Relaxed structures from a DFT study of the etch step (*O)2SiF2 + HF(g) + H2O(g) → (*O)SiF3 + *OH + H2O(g) (HF breaking the Si-O back bond, with H2O as the proton's relay; once the site has reacted with 1 HF) on α-cristobalite SiO2(101) with 4.9 single silanols per nm²

They can include metastable forms and reference structures, such as a clean host or a free molecule. Learned potentials proposed many of the starting structures, and made any amorphous part.

A slab (F3H19O64Si32), relaxed in r2SCAN+rVV10 with the first 40 atoms held:
118
Lattice="12.8567 0 0 -2.0524 12.6918 0 0 0 22.5" pbc="T T F"
H 7.08 2.814 6
H 3.353 5.987 6
H -0.375 9.16 6
H 8.755 12.333 6
H 1.73 0.184 6.474
H 10.859 3.357 6.474
H 7.132 6.53 6.474
H 3.405 9.703 6.474
O 5.86 1.102 7.332
O 2.133 4.275 7.332
O 11.262 7.448 7.332
O 7.535 10.621 7.332
Si 6.589 2.542 7.355
Si 2.862 5.715 7.355
Si -0.866 8.888 7.355
Si 8.264 12.061 7.355
Si 2.254 0.295 7.843
O 9.267 0.518 7.774
Si 11.383 3.467 7.843
O 5.539 3.691 7.774
Si 7.656 6.64 7.843
O 1.812 6.864 7.774
Si 3.929 9.813 7.843
O 10.941 10.037 7.774
O 0 2.816 7.898
O 9.129 5.989 7.898
O 5.402 9.162 7.898
O 1.675 12.335 7.898
Si 5.232 0.017 8.345
O 2.383 1.84 8.29
Si 1.505 3.19 8.345
O 11.512 5.013 8.29
Si 10.634 6.363 8.345
O 7.785 8.186 8.29
Si 6.907 9.536 8.345
O 4.058 11.358 8.29
O 7.806 2.577 8.414
O 4.078 5.75 8.414
O 0.351 8.923 8.414
O 9.481 12.096 8.414
Si 5.372 4.891 8.85
Si 10.778 11.233 8.848
Si 9.107 1.724 8.853
O 10.411 2.671 8.867
O 6.678 5.841 8.862
Si 1.651 8.066 8.852
O 2.95 9.029 8.86
O -0.775 12.19 8.864
O 1.494 3.846 9.818
O 10.676 7.015 9.819
O 6.951 10.157 9.826
O 5.304 0.609 9.851
O 5.133 4.294 10.327
O 1.475 7.502 10.348
O 10.562 10.629 10.327
O 8.918 1.175 10.373
H 5.181 11.768 10.703
O 9.106 5.444 11.186
Si 4.586 0.477 11.292
O 0.076 2.229 11.303
Si 0.847 3.66 11.282
Si 9.979 6.809 11.258
O 5.517 8.522 11.342
Si 6.269 9.951 11.279
O 1.759 11.758 11.345
O 3.542 1.688 11.515
O 5.213 11.177 11.463
O -0.169 4.856 11.627
O 8.999 8.057 11.562
Si 5.655 4.496 11.847
Si 11.066 10.857 11.846
Si 9.416 1.483 11.888
Si 1.953 7.72 11.883
O 7.128 3.845 11.985
O -0.314 10.242 12.045
O 3.415 7.086 12.113
O -1.67 12.44 12.146
O 10.856 0.816 12.183
O 9.564 3.058 12.215
O 5.792 6.057 12.213
Si 8.622 4.38 12.306
O 2.073 9.289 12.261
O 5.712 0.624 12.44
Si 12.432 1.12 12.36
O 2.037 3.681 12.372
O 11.106 6.762 12.414
Si 4.962 7.433 12.417
O 7.43 10.029 12.399
Si 1.215 10.644 12.386
Si 3.326 2.776 12.708
Si 8.741 9.139 12.743
O 4.636 3.713 12.832
Si -0.383 5.971 12.803
O 0.868 6.994 12.821
O 10.021 10.135 12.846
O 8.371 0.805 12.921
Si 6.907 0.468 13.483
O 8.717 5.126 13.736
O -0.195 1.645 13.893
O 5.113 7.991 13.924
O 1.376 11.334 13.854
O 2.922 2.016 14.092
O 8.411 8.377 14.138
H 0.716 1.819 14.177
H 8.712 7.465 14.228
F 4.861 11.759 14.188
O -0.447 5.332 14.27
H 5.999 8.183 14.25
H 3.413 1.231 14.355
H 9.182 4.689 14.476
F 6.629 1.505 14.641
H 11.638 4.877 14.636
H 1.463 10.756 14.615
H 11.306 1.519 14.947
H 9.779 1.188 14.983
O 10.478 1.648 15.462
H 10.324 3.011 15.511
F 10.29 4.032 15.516

A slab (F3H19O64Si32), relaxed in r2SCAN+rVV10 with the first 40 atoms held:
118
Lattice="12.8567 0 0 -2.0524 12.6918 0 0 0 22.5" pbc="T T F"
H 7.08 2.814 6
H 3.353 5.987 6
H -0.375 9.16 6
H 8.755 12.333 6
H 1.73 0.184 6.474
H 10.859 3.357 6.474
H 7.132 6.53 6.474
H 3.405 9.703 6.474
O 5.86 1.102 7.332
O 2.133 4.275 7.332
O 11.262 7.448 7.332
O 7.535 10.621 7.332
Si 6.589 2.542 7.355
Si 2.862 5.715 7.355
Si -0.866 8.888 7.355
Si 8.264 12.061 7.355
Si 2.254 0.295 7.843
O 9.267 0.518 7.774
Si 11.383 3.467 7.843
O 5.539 3.691 7.774
Si 7.656 6.64 7.843
O 1.812 6.864 7.774
Si 3.929 9.813 7.843
O 10.941 10.037 7.774
O 0 2.816 7.898
O 9.129 5.989 7.898
O 5.402 9.162 7.898
O 1.675 12.335 7.898
Si 5.232 0.017 8.345
O 2.383 1.84 8.29
Si 1.505 3.19 8.345
O 11.512 5.013 8.29
Si 10.634 6.363 8.345
O 7.785 8.186 8.29
Si 6.907 9.536 8.345
O 4.058 11.358 8.29
O 7.806 2.577 8.414
O 4.078 5.75 8.414
O 0.351 8.923 8.414
O 9.481 12.096 8.414
Si 10.778 11.233 8.848
Si 9.107 1.724 8.853
O 10.411 2.671 8.867
Si 5.372 4.892 8.85
O 6.678 5.841 8.862
Si 1.651 8.066 8.852
O 2.95 9.029 8.86
O -0.775 12.19 8.864
O 5.304 0.61 9.85
O 1.494 3.845 9.818
O 10.676 7.014 9.819
O 6.952 10.156 9.826
O 5.133 4.294 10.328
O 1.474 7.504 10.348
O 10.563 10.631 10.328
O 8.916 1.174 10.373
H 5.192 11.774 10.708
O 9.105 5.443 11.186
Si 4.584 0.475 11.289
O 0.075 2.228 11.303
Si 0.846 3.658 11.282
Si 9.978 6.808 11.257
O 5.518 8.52 11.343
Si 6.269 9.949 11.278
O 1.756 11.755 11.338
O 3.54 1.685 11.512
O 5.21 11.173 11.461
O -0.169 4.856 11.626
O 8.998 8.055 11.561
Si 5.652 4.495 11.85
Si 11.066 10.858 11.848
Si 9.413 1.482 11.889
Si 1.951 7.72 11.883
O 7.126 3.845 11.989
O -0.314 10.245 12.049
O 3.413 7.085 12.111
O 10.854 0.816 12.183
O 9.56 3.057 12.217
O 5.788 6.055 12.218
O -1.673 12.441 12.151
Si 8.62 4.381 12.308
O 2.073 9.289 12.263
O 5.708 0.621 12.438
Si 12.429 1.12 12.362
O 2.036 3.678 12.374
O 11.105 6.759 12.414
Si 4.96 7.433 12.418
O 7.43 10.028 12.399
Si 1.216 10.645 12.384
Si 3.324 2.77 12.708
Si 8.741 9.137 12.743
O 4.633 3.709 12.832
Si -0.384 5.97 12.802
O 0.866 6.995 12.821
O 10.021 10.131 12.845
O 8.367 0.803 12.919
Si 6.903 0.467 13.482
O 8.717 5.129 13.736
O -0.201 1.65 13.894
O 5.106 7.993 13.924
O 1.381 11.338 13.852
O 2.922 2.005 14.089
O 8.412 8.375 14.137
H 0.709 1.827 14.178
H 8.705 7.459 14.224
F 4.855 11.759 14.188
H 3.388 1.197 14.328
O -0.447 5.33 14.269
H 5.991 8.191 14.252
H 9.183 4.694 14.476
F 6.626 1.506 14.64
H 11.638 4.877 14.637
H 1.528 10.762 14.605
H 11.3 1.522 14.949
H 9.771 1.199 14.981
O 10.472 1.651 15.465
H 10.324 3.015 15.512
F 10.292 4.036 15.516

A slab (F3H19O64Si32), relaxed in r2SCAN+rVV10 with the first 40 atoms held:
118
Lattice="12.8567 0 0 -2.0524 12.6918 0 0 0 22.5" pbc="T T F"
H 7.08 2.814 6
H 3.353 5.987 6
H -0.375 9.16 6
H 8.755 12.333 6
H 1.73 0.184 6.474
H 10.859 3.357 6.474
H 7.132 6.53 6.474
H 3.405 9.703 6.474
O 5.86 1.102 7.332
O 2.133 4.275 7.332
O 11.262 7.448 7.332
O 7.535 10.621 7.332
Si 6.589 2.542 7.355
Si 2.862 5.715 7.355
Si -0.866 8.888 7.355
Si 8.264 12.061 7.355
Si 2.254 0.295 7.843
O 9.267 0.518 7.774
Si 11.383 3.467 7.843
O 5.539 3.691 7.774
Si 7.656 6.64 7.843
O 1.812 6.864 7.774
Si 3.929 9.813 7.843
O 10.941 10.037 7.774
O 0 2.816 7.898
O 9.129 5.989 7.898
O 5.402 9.162 7.898
O 1.675 12.335 7.898
Si 5.232 0.017 8.345
O 2.383 1.84 8.29
Si 1.505 3.19 8.345
O 11.512 5.013 8.29
Si 10.634 6.363 8.345
O 7.785 8.186 8.29
Si 6.907 9.536 8.345
O 4.058 11.358 8.29
O 7.806 2.577 8.414
O 4.078 5.75 8.414
O 0.351 8.923 8.414
O 9.481 12.096 8.414
Si 9.107 1.721 8.847
Si 1.645 8.065 8.847
O 10.407 2.673 8.865
Si 5.378 4.892 8.851
O 6.677 5.85 8.86
O 2.953 9.016 8.864
Si 10.783 11.237 8.855
O -0.773 12.196 8.861
O 5.278 0.625 9.847
O 1.528 3.858 9.809
O 10.643 7.045 9.808
O 6.936 10.126 9.842
O 8.919 1.128 10.349
O 5.207 4.29 10.338
O 1.391 7.49 10.33
O 10.619 10.672 10.358
H 5.37 11.958 10.89
O 0.043 2.237 11.225
Si 0.836 3.648 11.245
O 9.06 5.531 11.223
Si 4.578 0.493 11.297
Si 9.95 6.882 11.25
Si 6.252 9.985 11.304
O 1.809 11.749 11.395
O 3.508 1.69 11.519
O 5.46 8.589 11.458
O 5.201 11.211 11.477
O -0.182 4.86 11.552
O 8.995 8.134 11.594
Si 9.442 1.517 11.842
Si 1.915 7.682 11.847
Si 5.674 4.525 11.873
Si -1.747 10.934 11.884
O 9.618 3.108 12.013
O 3.376 7.019 11.976
O 7.151 3.911 12.132
O -0.279 10.325 12.141
O 10.861 0.835 12.165
O 5.79 6.094 12.209
O 2.073 9.24 12.237
O -1.649 12.513 12.201
Si 8.683 4.396 12.316
O 5.709 0.721 12.43
Si 12.425 1.187 12.37
O 1.991 3.673 12.378
O 11.114 6.83 12.374
Si 4.884 7.413 12.419
O 7.433 10.104 12.41
Si 1.28 10.632 12.454
Si 3.308 2.792 12.702
Si -0.424 5.96 12.719
O 4.607 3.748 12.808
O 0.864 6.933 12.829
Si 8.755 9.234 12.762
O 8.35 0.945 12.88
O 10.038 10.214 12.857
Si 6.89 0.774 13.493
O -0.182 1.851 13.834
O 8.945 4.966 13.813
O 1.522 11.198 13.95
O 4.973 7.811 13.977
O 2.933 2.067 14.11
H 9.863 4.956 14.119
O -0.799 5.22 14.12
H 0.726 1.801 14.166
O 8.436 8.538 14.194
H -0.358 4.39 14.33
H 3.483 1.355 14.449
H 8.715 7.633 14.355
H 4.274 8.368 14.357
F 4.835 12.16 14.377
F 6.589 1.945 14.497
H 2.204 10.758 14.482
H 6.427 9.235 15.128
H 6.32 10.766 15.058
F 3.601 9.752 15.218
H 4.577 9.937 15.389
O 6.003 10 15.548

A slab (F3H17O63Si32), relaxed in r2SCAN+rVV10 with the first 40 atoms held:
115
Lattice="12.8567 0 0 -2.0524 12.6918 0 0 0 22.5" pbc="T T F"
H 7.08 2.814 6
H 3.353 5.987 6
H -0.375 9.16 6
H 8.755 12.333 6
H 1.73 0.184 6.474
H 10.859 3.357 6.474
H 7.132 6.53 6.474
H 3.405 9.703 6.474
O 5.86 1.102 7.332
O 2.133 4.275 7.332
O 11.262 7.448 7.332
O 7.535 10.621 7.332
Si 6.589 2.542 7.355
Si 2.862 5.715 7.355
Si -0.866 8.888 7.355
Si 8.264 12.061 7.355
Si 2.254 0.295 7.843
O 9.267 0.518 7.774
Si 11.383 3.467 7.843
O 5.539 3.691 7.774
Si 7.656 6.64 7.843
O 1.812 6.864 7.774
Si 3.929 9.813 7.843
O 10.941 10.037 7.774
O 0 2.816 7.898
O 9.129 5.989 7.898
O 5.402 9.162 7.898
O 1.675 12.335 7.898
Si 5.232 0.017 8.345
O 2.383 1.84 8.29
Si 1.505 3.19 8.345
O 11.512 5.013 8.29
Si 10.634 6.363 8.345
O 7.785 8.186 8.29
Si 6.907 9.536 8.345
O 4.058 11.358 8.29
O 7.806 2.577 8.414
O 4.078 5.75 8.414
O 0.351 8.923 8.414
O 9.481 12.096 8.414
Si 9.109 1.722 8.844
Si 10.778 11.237 8.845
O 10.41 2.676 8.866
Si 5.376 4.892 8.856
O 6.682 5.843 8.865
Si 1.648 8.064 8.851
O 2.951 9.02 8.864
O -0.771 12.19 8.865
O 1.545 3.892 9.79
O 10.639 7.002 9.826
O 6.958 10.152 9.831
O 5.234 0.6 9.866
O 8.944 1.133 10.342
O 1.434 7.487 10.342
O 10.556 10.656 10.328
O 5.184 4.309 10.354
O 0.268 2.121 11.189
Si 0.917 3.601 11.237
Si 4.633 0.403 11.347
O 9.259 5.335 11.298
Si 10.021 6.765 11.298
O 5.607 8.387 11.255
Si 6.301 9.849 11.275
O 1.903 11.645 11.498
O -0.178 4.719 11.614
O 5.124 10.905 11.608
O 3.558 1.564 11.687
O 9.007 7.965 11.667
H 5.405 11.823 11.719
Si 9.566 1.34 11.819
Si -1.715 10.822 11.826
Si 5.725 4.454 11.877
Si 1.977 7.616 11.861
O -0.261 10.129 11.91
O 11.046 0.736 11.994
O 7.201 3.826 12.027
O 3.459 6.989 11.969
O 9.599 2.889 12.23
O -1.503 12.381 12.204
Si 12.592 1.076 12.309
O 2.11 3.695 12.322
O 5.826 5.995 12.334
O 2.103 9.16 12.329
O 5.86 0.578 12.424
Si 8.721 4.245 12.375
O 11.225 6.784 12.376
Si 4.984 7.367 12.35
O 7.482 9.965 12.384
Si 1.218 10.509 12.436
O 8.608 0.428 12.799
Si 3.352 2.771 12.76
O 4.717 3.628 12.844
Si -0.358 5.868 12.752
O 0.967 6.793 12.82
Si 8.816 9.124 12.793
O 10.096 10.113 12.827
H 7.025 12.43 13.282
O -0.099 1.749 13.78
O 5.16 7.977 13.847
Si 6.316 0.525 13.946
O 8.808 4.837 13.877
H 4.771 8.835 14.035
O 1.074 11.014 13.965
H 0.798 1.749 14.146
O 2.877 2.201 14.209
H 9.681 5.039 14.233
O -0.724 5.176 14.176
O 8.671 8.52 14.282
H -0.36 4.304 14.357
H 1.762 11.516 14.405
F 4.969 11.895 14.418
F 7.011 1.813 14.483
H 7.894 7.986 14.473
H 3.48 1.639 14.705
F 4.959 0.446 14.809
